Relaxed crystal structures

BaP3 (C2/m), relaxed in r2SCAN+rVV10:
{"group": "C2/m", "cell": {"a": 10.513, "b": 7.434, "c": 5.506, "beta": 103.68}, "sites": [["Ba", "4i", 0.3041, 0, 0.3124], ["P", "4i", 0.9496, 0, 0.3005], ["P", "8j", 0.043, 0.2492, 0.2009]]}

Ba3P14 (P-1), relaxed in r2SCAN+rVV10:
{"group": "P-1", "cell": {"a": 6.711, "b": 6.152, "c": 11.56, "alpha": 87.09, "beta": 79.69, "gamma": 91.38}, "sites": [["Ba", "1a", 0, 0, 0], ["Ba", "2i", 0.3823, 0.7084, 0.3064], ["P", "2i", 0.9754, 0.5125, 0.146], ["P", "2i", 0.8917, 0.731, 0.286], ["P", "2i", 0.6809, 0.3527, 0.1444], ["P", "2i", 0.1564, 0.272, 0.2218], ["P", "2i", 0.7743, 0.4922, 0.4245], ["P", "2i", 0.6306, 0.2237, 0.3255], ["P", "2i", 0.9298, 0.1855, 0.3777]]}

Ba3P14 (P-1), relaxed in r2SCAN+rVV10:
{"group": "P-1", "cell": {"a": 6.941, "b": 7.18, "c": 10.664, "alpha": 96.61, "beta": 92.48, "gamma": 120.54}, "sites": [["Ba", "1a", 0, 0, 0], ["Ba", "2i", 0.3773, 0.7018, 0.295], ["P", "2i", 0.6552, 0.3258, 0.3954], ["P", "2i", 0.8406, 0.6765, 0.3823], ["P", "2i", 0.3705, 0.1862, 0.2474], ["P", "2i", 0.871, 0.2169, 0.3114], ["P", "2i", 0.8534, 0.6383, 0.1831], ["P", "2i", 0.5528, 0.3139, 0.0899], ["P", "2i", 0.8796, 0.3332, 0.1357]]}

Ba3P14 (P3), relaxed in r2SCAN+rVV10:
{"group": "P3", "cell": {"a": 6.897, "c": 10.593}, "sites": [["Ba", "1a", 0, 0, 0.51], ["Ba", "1a", 0, 0, 0.8965], ["Ba", "1c", "2/3", "1/3", 0.2232], ["P", "1b", "1/3", "2/3", 0.3811], ["P", "3d", 0.6515, 0.8331, 0.2833], ["P", "3d", 0.5552, 0.7828, 0.0907], ["P", "1c", "2/3", "1/3", 0.871], ["P", "3d", 0.4466, 0.0103, 0.7811], ["P", "3d", 0.5184, 0.1165, 0.5894]]}

Ba3P14 (C2), relaxed in r2SCAN+rVV10:
{"group": "C2", "cell": {"a": 9.98, "b": 9.638, "c": 9.152, "beta": 91.01}, "sites": [["Ba", "2a", 0, 0, 0], ["Ba", "4c", 0.7612, 0.1988, 0.3781], ["P", "4c", 0.6805, 0.8561, 0.1849], ["P", "4c", 0.7578, 0.7489, -0.0085], ["P", "4c", 0.8617, 0.8762, 0.3216], ["P", "4c", 0.5837, 0.6862, 0.2985], ["P", "4c", 0.8654, 0.5818, 0.0974], ["P", "4c", 0.9348, 0.668, 0.3104], ["P", "4c", 0.7414, 0.5347, 0.2955]]}

Ba3P14 (P-4m2), relaxed in r2SCAN+rVV10:
{"group": "P-4m2", "cell": {"a": 6.992, "c": 9.166}, "sites": [["Ba", "1a", 0, 0, 0], ["Ba", "2g", 0, 0.5, 0.3973], ["P", "2g", 0, 0.5, 0.0287], ["P", "4k", 0.236, 0.5, 0.8762], ["P", "8l", 0.151, 0.2903, 0.7092]]}

BaP4 (I-4m2), relaxed in r2SCAN+rVV10:
{"group": "I-4m2", "cell": {"a": 7.788, "c": 8.719}, "sites": [["Ba", "2a", 0, 0, 0], ["Ba", "2c", 0, 0.5, 0.25], ["P", "8g", 0.2898, 0.2898, 0], ["P", "8i", 0.1559, 0, 0.344]]}

BaP7 (P-1), relaxed in r2SCAN+rVV10:
{"group": "P-1", "cell": {"a": 6.976, "b": 6.997, "c": 9.021, "alpha": 100.72, "beta": 96.62, "gamma": 91.67}, "sites": [["Ba", "2i", 0.2555, 0.2243, 0.1767], ["P", "2i", 0.8377, 0.004, 0.2195], ["P", "2i", 0.8399, 0.9965, 0.465], ["P", "2i", 0.551, 0.8702, 0.1474], ["P", "2i", 0.03, 0.7793, 0.1412], ["P", "2i", 0.7996, 0.6801, 0.4472], ["P", "2i", 0.5902, 0.6063, 0.2367], ["P", "2i", 0.9042, 0.5463, 0.2268]]}

BaP3 (C2/m), relaxed in r2SCAN+rVV10:
{"group": "C2/m", "cell": {"a": 9.731, "b": 7.39, "c": 5.888, "beta": 113.85}, "sites": [["Ba", "4i", 0.6615, 0, 0.3524], ["P", "4i", -0.0201, 0, 0.1783], ["P", "8j", 0.8592, 0.2531, 0.1667]]}
